Relaxed structures: amorphous Pb50Ba40Te10 oxide

A learned potential made each cell by melting and quenching, and DFT then relaxed it at 0 K.

A cell of the glass, with its volume free (Ba19O53Pb24Te5), relaxed in r2SCAN+rVV10:
101
Lattice="12.9708 0 0 0 12.9708 0 0 0 12.9708" pbc="T T T"
O 4.25 2.103 0.288
Pb 8.149 6.969 0.492
O 3.375 11.714 0.466
O 0.871 8.78 0.585
O 6.447 10.383 0.723
Pb 4.28 9.731 0.98
O 9.407 5.16 1.169
Ba 0.612 11.024 1.174
O 3.277 5.643 1.511
Te 2.245 3.874 1.625
Pb 5.631 2.985 1.774
O 1.121 2.2 1.911
O 6.66 6.777 2.036
O 9.3 10.075 2.195
O 5.867 0.931 2.307
Ba 11.67 4.316 2.417
Te 10.67 8.528 2.376
Ba 3.146 0.465 2.617
Ba 1.441 7.44 2.578
O 3.571 3.235 2.861
Ba 10.264 12.451 2.921
O 1.218 4.766 2.995
O 4.564 10.772 2.981
O 11.872 7.083 3.13
O 11.851 9.901 3.066
Ba 7.04 9.084 3.211
Ba 8.295 5.433 3.506
O 1.844 10.755 3.454
O 10.618 2.234 3.57
Ba 4.73 5.982 3.717
O 9.431 7.906 3.681
O 3.629 8.336 3.931
Ba 6.447 12.438 4.325
Te 3.611 10.345 4.586
O 12.079 12.393 4.789
Pb 0.137 10.498 4.888
O 8.895 12.628 4.915
O 6.516 4.104 4.97
O 3.713 12.331 4.986
Pb 12.142 1.72 5.152
O 6.856 7.123 5.192
Ba 8.641 2.219 5.271
Pb 1.599 3.984 5.263
O 5.566 10.135 5.334
Ba 10.991 6.847 5.625
Pb 4.838 2.874 5.691
O 3.099 5.543 5.883
O 9.206 5.028 5.984
O 12.806 5.142 6.024
Pb 2.61 7.688 6.125
O 6.027 1.09 6.158
Pb 7.226 5.391 6.716
Pb 6.408 8.663 6.71
O 10.588 1.724 6.759
Ba 10.383 12.183 6.947
O 4.508 7.722 7.221
Ba 3.968 0.146 7.295
O 1.651 1.715 7.573
O 12.167 7.706 7.783
O 5.038 3.151 7.926
Pb 0.418 5.857 8.06
Pb 0.458 9.418 8.465
Ba 3.991 5.388 8.567
O 12.502 12.939 8.623
Pb 6.775 1.992 8.722
O 2.101 7.965 8.718
Ba 10.471 3.014 8.926
O 9.951 10.344 8.985
Te 0.969 1.023 9.161
Pb 3.927 9.148 9.225
Pb 7.893 10.849 9.47
O 7.827 3.759 9.655
O 11.87 5.337 9.748
Ba 10.49 7.88 9.779
Pb 6.99 7.078 9.925
O 0.013 2.441 10.01
O 9.814 0.676 10.107
O 4.836 7.417 10.194
O 12.559 9.098 10.533
O 5.66 1.646 10.654
O 7.832 8.974 10.667
Ba 11.491 11.557 10.685
Pb 0.59 4.666 11.033
O 4.689 4.485 11.144
O 2.651 9.662 11.145
Pb 3.699 2.502 11.197
Pb 2.737 11.865 11.314
O 8.158 12.019 11.518
Pb 6.864 3.703 11.615
Pb 1.255 8.022 11.587
Te 9.151 0.892 11.842
O 6.844 6.074 11.934
O 0.72 12.391 11.908
O 10.254 2.567 11.977
Pb 10.197 4.77 12.064
Pb 4.54 6.378 12.427
Ba 12.647 1.665 12.764
O 12.278 4.409 12.787
Pb 8.465 10.116 12.826
Ba 5.841 12.876 12.853
O 10.485 12.951 12.862

A cell of the glass, with its volume free (Ba19O53Pb24Te5), relaxed in r2SCAN+rVV10:
101
Lattice="13.1985 0 0 0 13.1985 0 0 0 13.1985" pbc="T T T"
O 8.651 5.153 0.118
Ba 3.409 11.898 0.087
O 1.221 2.542 0.539
O 10.611 1.933 0.684
O 5.995 7.406 0.881
O 8.546 10.873 1.044
O 0.545 7.369 1.061
O 12.323 9.609 1.122
Pb 10.382 4.244 1.169
Ba 3.307 7.978 1.219
Ba 6.441 5.142 1.526
Ba 12.873 0.617 1.56
O 2.84 5.255 1.71
O 5.384 11.916 1.768
Ba 6.44 9.636 2.039
Pb 2.735 2.113 2.106
Pb 7.165 13.115 2.198
O 2.238 13.19 2.275
O 7.735 2.966 2.602
Pb 0.684 10.575 2.773
Ba 11.634 7.629 2.944
Te 9.59 10.793 2.885
O 9.256 8.946 2.996
O 2.808 9.755 2.963
O 1.021 2.469 3.523
Te 3.1 5.184 3.558
O 4.181 6.702 3.65
O 7.917 11.276 3.672
Pb 9.507 2.599 3.909
Ba 4.007 12.078 3.881
O 5.99 0.645 4.027
O 12.728 12.852 4.009
O 9.555 0.422 4.131
Pb 6.096 2.779 4.075
O 1.519 5.944 4.221
O 11.08 5.559 4.27
O 13.175 9.054 4.396
O 10.357 10.687 4.809
Pb 1.17 0.77 4.928
Ba 2.462 8.336 5.121
Ba 12.979 4.208 5.165
O 7.833 2.683 5.494
Pb 11.117 12.82 5.461
Ba 8.171 9.417 5.923
Pb 9.829 5.838 5.975
O 5.949 11.176 6.01
Ba 7.615 13.158 5.979
Pb 11.914 9.62 6.11
O 3.204 10.752 6.101
O 5.012 8.583 6.235
O 12.836 1.767 6.269
O 10.493 7.943 6.39
Te 4.722 10.241 7.045
Pb 10.447 2.501 7.174
Pb 6.97 3.676 7.31
O 11.223 4.555 7.287
O 8.759 11.3 7.694
O 6.398 1.612 7.869
Pb 1.184 10.635 8.197
Pb 0.37 1.315 8.348
Ba 5.285 6.895 8.311
O 7.479 8.572 8.371
O 2.73 7.755 8.528
O 8.652 3.275 8.733
O 13.075 12.403 8.796
O 11.53 1.797 8.979
Ba 10.108 8.212 9.053
O 12.998 9.04 9.145
Ba 10.604 12.286 9.225
Pb 0.777 7.082 9.264
Pb 7.462 10.546 9.346
Ba 4.378 1.915 9.371
O 5.003 4.381 9.421
Pb 7.96 1.239 9.494
Ba 11.087 4.132 10.125
O 2.14 11.205 10.163
O 9.558 6.174 10.461
O 9.37 10.259 10.508
Ba 3.181 8.979 10.817
O 6.462 1.947 10.858
Ba 7.439 4.546 10.912
O 5.143 6.931 10.925
Pb 3.959 5.099 11.211
Pb 0.243 11.47 11.188
O 9.415 2.492 11.413
O 1.261 7.31 11.57
Pb 1.565 1.732 11.744
O 3.706 1.217 11.898
O 10.322 12.991 11.999
Pb 6.417 8.306 12.146
Pb 9.935 6.802 12.473
O 0.966 13.025 12.527
O 5.421 4.13 12.603
Pb 10.113 10.607 12.618
Te 9.315 1.193 12.743
O 11.516 5.142 12.662
O 4.756 9.61 12.76
Pb 5.545 1.933 12.879
Te 0.032 8.577 12.896
O 1.525 9.756 12.923
Ba 0.874 5.083 13.148

A cell of the glass, with its volume free (Ba19O53Pb24Te5), relaxed in r2SCAN+rVV10:
101
Lattice="13.1402 0 0 0 13.1402 0 0 0 13.1402" pbc="T T T"
Pb 3.819 10.013 0.13
O 12.855 2.656 0.348
Te 3.799 5.917 0.278
Pb 7.62 10.127 0.285
Pb 6.405 3.635 0.526
O 9.574 11.698 0.527
Pb 2.818 0.504 0.681
Ba 7.65 0.483 0.733
Ba 0.347 5.086 0.828
Pb 10.601 2.849 0.868
O 4.99 0.508 1.007
O 3.858 7.597 1.038
O 11.049 4.964 1.295
O 11.924 13.048 1.451
Ba 8.982 6.251 1.716
O 6.39 5.703 1.884
O 6.502 11.162 1.964
Te 10.604 11.93 2.08
O 7.788 2.662 2.238
O 9.382 0.014 2.837
Ba 0.293 1.638 2.766
O 2.833 12.706 2.784
Ba 5.854 7.836 3.004
O 8.49 8.849 2.996
Pb 5.023 12.825 2.994
O 11.109 2.603 3.053
O 1.001 4.303 3.095
O 11.584 7.609 3.289
Pb 0.502 8.351 3.798
Pb 7.684 10.83 3.788
Pb 9.193 2.135 3.901
Ba 11.773 5.011 3.923
Ba 6.445 4.204 3.998
O 9.034 4.837 3.962
Pb 10.136 8.586 4.516
O 0.067 10.336 4.609
O 5.965 9.827 4.848
Ba 2.419 5.201 5.023
O 7.116 6.619 5.004
O 13.075 0.355 5.134
O 4.299 6.917 5.122
Ba 1.919 11.968 5.169
Pb 11.633 11.738 5.383
Te 8.889 5.971 5.6
Pb 3.991 8.975 5.575
O 0.694 7.113 5.745
O 4.753 3.481 6.08
Te 0.8 2.163 6.269
O 10.607 5.195 6.274
O 7.928 4.527 6.443
Ba 7.504 9.384 6.867
O 1.722 0.838 7.219
O 12.351 2.315 7.236
O 1.587 3.74 7.21
Ba 5.836 6.063 7.231
Pb 7.476 0.479 7.322
O 8.499 7.073 7.346
Pb 1.131 8.605 7.438
O 12.352 11.234 7.357
Ba 9.902 3.019 7.472
O 5.041 8.999 7.587
Te 4.215 2.635 7.664
Ba 12.561 5.606 7.796
Pb 4.672 11.307 7.799
O 6.84 11.676 8.073
O 5.692 1.568 8.266
O 12.4 8.059 8.412
Ba 12.693 0.102 8.841
O 4.627 4.067 8.816
Pb 11.197 9.972 8.757
O 8.605 1.296 8.995
O 2.053 7.107 8.951
O 9.737 4.716 9.319
Pb 9.131 6.856 9.406
O 6.94 6.452 9.838
Ba 2.25 4.808 9.89
O 4.771 10.971 9.9
Ba 7.232 3.657 10.109
Ba 4.215 8.198 10.091
O 12.873 10.282 10.198
Pb 6.89 10.318 10.349
O 10.742 12.177 10.257
O 12.901 5.237 10.406
O 11.54 2.152 10.476
Pb 2.12 11.392 10.524
Pb 9.609 0.765 10.927
Ba 0.408 7.872 10.9
Ba 5.323 0.255 11.105
Pb 11.03 4.327 11.111
O 0.379 12.946 11.434
Pb 0.411 2.009 11.546
O 2.445 9.451 11.55
O 4.904 6.049 11.885
Pb 11.981 11.407 11.945
O 7.197 11.819 11.882
O 6.804 2.046 11.952
Pb 7.039 6.825 12.047
O 5.644 9.347 12.121
O 2.252 6.085 12.328
O 3.281 12.165 12.299
O 7.873 4.816 12.484

A cell of the glass, with its volume free (Ba20O52Pb24Te4), relaxed in r2SCAN+rVV10:
100
Lattice="13.0443 0 0 0 13.0443 0 0 0 13.0443" pbc="T T T"
Pb 3.499 1.654 0.009
O 0.2 11.146 0.067
Pb 9.79 7.093 0.222
O 5.497 0.758 0.349
Pb 6.921 12.084 0.427
O 12.385 1.444 0.577
Ba 9.848 3.237 0.798
Ba 6.375 5.215 0.76
O 9.071 0.573 0.894
O 4.313 3.531 0.867
Te 0.53 2.763 1.238
O 12.361 4.227 1.183
Pb 6.786 8.573 1.325
O 2.246 1 1.689
O 8.827 5.767 1.899
O 11.566 9.743 2.036
Ba 1.061 9.035 2.315
Ba 0.144 12.528 2.3
O 8.632 9.174 2.375
Ba 9.492 11.564 2.593
Pb 3.219 4.43 2.65
O 7.983 3.398 2.841
Ba 6.018 1.768 2.858
O 4.944 5.766 2.988
O 0.271 2.494 3.093
Te 10.674 8.335 3.202
O 1.902 6.848 3.414
Pb 5.216 11.116 3.419
Ba 12.754 5.325 3.472
O 10.377 4.235 3.732
Te 8.691 5.056 3.658
Pb 3.946 7.612 3.714
O 12.367 7.925 4.012
O 7.31 11.848 4.038
O 4.2 3.122 4.088
O 11.287 12.622 4.141
O 1.026 10.955 4.287
Ba 2.498 1.402 4.413
Ba 9.771 1.689 4.371
O 4.684 12.98 4.449
O 10.289 9.674 4.506
O 9.556 6.913 4.564
Ba 7.679 9.096 4.863
O 5.224 10.108 5.402
Pb 12.101 11.036 5.385
O 7.403 1.662 5.473
Ba 5.513 4.907 5.475
O 3.865 6.826 5.746
Pb 6.414 12.729 5.919
Ba 1.242 7.721 6.011
Ba 2.913 11.273 6.221
O 7.052 7.003 6.4
O 9.192 4.409 6.561
Pb 11.287 3.729 6.848
Pb 9.111 6.608 6.805
O 2.848 0.78 6.893
O 10.108 1.844 7.013
Ba 4.887 8.385 7.424
Pb 7.927 2.53 7.468
O 2.55 9.22 7.477
O 4.174 4.168 7.82
Pb 0.841 0.361 8.117
O 0.356 6.828 8.113
Pb 10.374 0.018 8.257
Pb 3.875 1.662 8.553
Ba 1.452 4.713 8.809
O 8.271 0.591 8.86
O 11.536 4.18 8.937
Te 5.08 5.177 9.119
O 1.762 1.978 9.296
O 3.686 6.376 9.484
Pb 7.25 11.742 9.454
O 1.825 11.892 9.486
O 5.238 12.569 9.483
O 11.941 0.826 9.653
Ba 11.491 6.704 9.655
Ba 1.656 8.678 9.789
O 4.866 4.077 10.602
Pb 11.998 2.883 10.658
Pb 8.8 4.38 10.65
O 3.998 9.535 10.731
Pb 3.703 11.747 10.792
O 0.768 5.794 11.003
Pb 6.293 8.332 11.077
Ba 6.474 1.861 11.171
O 9.878 2.427 11.202
O 12.262 8.46 11.466
O 7.703 12.613 11.475
Ba 0.598 13.042 11.538
Pb 9.845 0.221 11.927
O 10.264 5.441 11.854
Ba 3.133 5.537 12.158
O 7.67 3.715 12.354
O 4.927 7.319 12.505
O 6.418 9.938 12.595
O 7.706 7.364 12.704
Pb 11.424 10.096 12.701
Pb 0.028 6.791 12.775
O 2.002 7.803 12.901
Pb 3.737 9.156 12.974

A cell of the glass, with its volume free (Ba19O53Pb24Te5), relaxed in r2SCAN+rVV10:
101
Lattice="13.0056 0 0 0 13.0056 0 0 0 13.0056" pbc="T T T"
Pb 0.954 1.633 0.168
O 5.405 9.09 0.337
O 5.467 12.198 0.646
Pb 4.685 6.997 0.837
Pb 7.737 12.847 0.912
Ba 1.237 8.557 1.037
O 2.05 3.203 1.084
O 7.752 6.227 1.061
Ba 8.075 8.881 1.194
Pb 7.136 4.022 1.323
O 0.175 10.993 1.441
Ba 4.37 1.47 1.55
Ba 10.486 5.695 1.609
O 0.199 6.356 1.647
Pb 4.141 10.57 1.602
O 2.031 0.123 1.946
O 6.912 1.247 2.27
O 3.427 8.145 2.304
O 8.36 11.295 2.406
Pb 10.322 2.434 2.503
O 8.746 4.007 2.895
Pb 3.696 4.647 2.855
O 9.674 7.724 2.874
Te 0.886 11.988 2.919
O 12.469 0.179 3.128
O 11.815 4.054 3.461
Ba 1.036 2.546 3.66
Pb 0.054 5.971 3.738
O 3.947 2.671 3.871
Pb 6.667 10.903 3.892
O 1.956 5 4.121
Ba 7.4 6.155 4.068
O 4.78 6.115 4.345
Ba 10.204 12.109 4.345
O 9.829 1.612 4.402
O 7.84 8.87 4.425
Pb 3.305 7.765 4.459
Te 9.759 8.722 4.526
Ba 7.24 1.806 4.664
O 1.798 0.153 4.853
O 4.44 9.594 5.18
O 7.565 12.187 5.358
O 9.881 7.126 5.538
Pb 3.533 1.342 5.643
O 12.514 11.29 5.691
Ba 10.338 3.798 5.765
O 7.676 4.218 5.835
Ba 2.057 10.76 5.951
Pb 12.834 0.372 6.079
O 2.1 2.757 6.327
O 9.569 9.809 6.354
Ba 3.62 4.856 6.452
Ba 12.322 7.013 6.95
O 5.531 3.061 7.071
Pb 5.223 9.68 7.169
Pb 8.26 11.182 7.4
O 10.213 12.567 7.418
O 8.235 1.546 7.513
O 12.164 4.665 7.47
Te 7.136 4.094 7.638
O 4.028 11.524 7.649
O 6.226 5.793 7.672
O 3.698 8.071 7.709
O 1.014 8.934 7.738
Ba 8.567 7.61 7.882
O 9.088 5.084 7.974
O 0.812 12.745 8.001
Ba 5.68 0.676 8.095
O 10.973 2.217 8.114
O 1.711 6.204 8.166
Ba 11.724 10.495 8.222
Ba 0.716 2.681 8.442
Te 9.674 0.978 8.548
Te 2.178 7.891 8.786
O 9.258 9.867 9.123
O 3.443 1.247 9.183
Pb 10.87 4.839 9.179
O 10.995 7.159 9.17
Pb 2.538 12.215 9.196
Pb 5.402 6.296 9.801
O 7.118 7.643 10.136
O 12.409 9.966 10.675
O 6.46 4.644 10.764
Pb 7.978 9.675 10.807
Pb 3.47 2.604 10.942
Pb 7.284 2.632 10.995
O 0.514 2.91 11.185
Pb 11.552 8.061 11.204
Pb 4.082 9.135 11.464
Ba 8.539 5.968 11.62
Pb 4.754 12.575 11.645
Pb 11.24 2.897 11.699
O 5.393 1.764 11.87
O 9.466 8.498 11.988
Ba 0.631 11.571 12.037
O 2.803 0.784 12.108
O 2.983 7.394 12.376
O 11.462 4.83 12.465
Ba 1.081 5.143 12.565
O 8.438 3.424 12.673
O 2.868 10.489 12.684

A cell of the glass, with its volume free (Ba19O53Pb24Te5), relaxed in r2SCAN+rVV10:
101
Lattice="13.3893 0 0 0 13.3893 0 0 0 13.3893" pbc="T T T"
O 4.865 2.947 0.192
O 6.568 5.164 0.306
Pb 2.7 2.335 0.485
Pb 9.257 4.677 0.519
O 0.27 7.049 0.536
Te 9.294 9.066 0.526
O 10.763 0.157 0.552
Ba 5.778 7.899 0.579
Te 1.744 12.584 0.593
O 10.776 2.869 0.786
O 3.396 6.971 0.987
Pb 4.937 11.495 1.045
Ba 8.359 12.53 1.043
O 1.884 4.326 1.114
O 0.069 11.596 1.236
O 10.957 5.988 1.287
O 7.86 9.748 1.48
Ba 1.682 8.976 1.618
O 2.691 11.467 1.809
Ba 6.843 2.43 1.939
Pb 12.797 4.433 1.91
Te 11.116 1.474 2.056
O 5.942 12.988 2.348
O 8.566 4.381 2.529
O 4.389 9.445 2.637
O 9.404 1.145 2.758
Ba 2.898 5.144 3.261
Pb 6.961 5.738 3.319
Pb 12.508 11.482 3.289
O 11.46 3.102 3.416
O 5.356 4.34 3.374
Pb 3.962 1.552 3.563
O 0.335 9.76 3.621
O 13.239 5.48 3.914
Ba 10.409 5.931 3.967
Te 4.56 8.166 3.991
O 2.725 7.768 4.125
O 6.236 1.625 4.544
Pb 6.165 12.837 4.537
Ba 2.569 10.991 4.636
Ba 9.289 2.674 4.941
O 0.415 12.556 4.946
O 2.974 2.906 4.969
O 3.909 13.255 5.022
O 7.783 5.023 5.279
Ba 0.239 7.865 5.332
O 4.705 9.369 5.399
Pb 13.064 3.983 5.497
O 11.104 7.499 5.773
Ba 5.288 3.672 5.871
O 10.976 4.401 6.166
O 5.111 6.285 6.163
Ba 1.771 1.003 6.33
O 1.147 9.991 6.676
Pb 12.868 11.52 6.69
Pb 7.183 6.231 7.016
O 9.811 1.488 7.095
O 13.349 5.762 7.106
Pb 3.503 7.299 7.273
Ba 6.087 9.977 7.436
Pb 11.095 6.241 7.451
Pb 4.916 13.358 7.74
O 3.986 11.38 7.821
O 6.788 4.329 8.147
O 0.895 12.481 8.115
Ba 7.745 1.801 8.214
Ba 11.382 2.62 8.448
O 3.346 1.214 8.521
Pb 2.062 10.556 8.556
O 2.899 5.793 8.847
O 4.969 8.147 8.788
Pb 0.693 5.789 9.189
O 0.651 3.572 9.376
Ba 3.502 3.506 9.635
O 6.491 13.355 9.627
O 9.197 3.037 9.844
O 6.999 10.429 9.796
Pb 7.818 4.754 10.116
Ba 1.629 0.181 10.369
Pb 3.829 7.638 10.64
Pb 7.143 8.183 10.57
Pb 8.086 12.13 10.605
Pb 5.058 11.073 10.928
O 12.619 1.145 10.978
O 6.013 3.629 11.154
O 5.534 6.368 11.393
Pb 0.062 3.118 11.486
O 2.2 2.45 11.672
O 5.387 9.036 11.706
Ba 5.653 0.998 11.968
Ba 9.914 1.773 11.994
O 1.348 11.737 12.334
O 6.651 11.918 12.274
Ba 12.038 12.015 12.494
Te 5.184 4.666 12.554
O 8.34 8.032 12.678
Pb 11.834 6.926 12.928
O 9.842 10.569 12.942
Pb 2.065 5.931 13.029
O 7.795 1.275 13.152
O 3.603 13.027 13.234
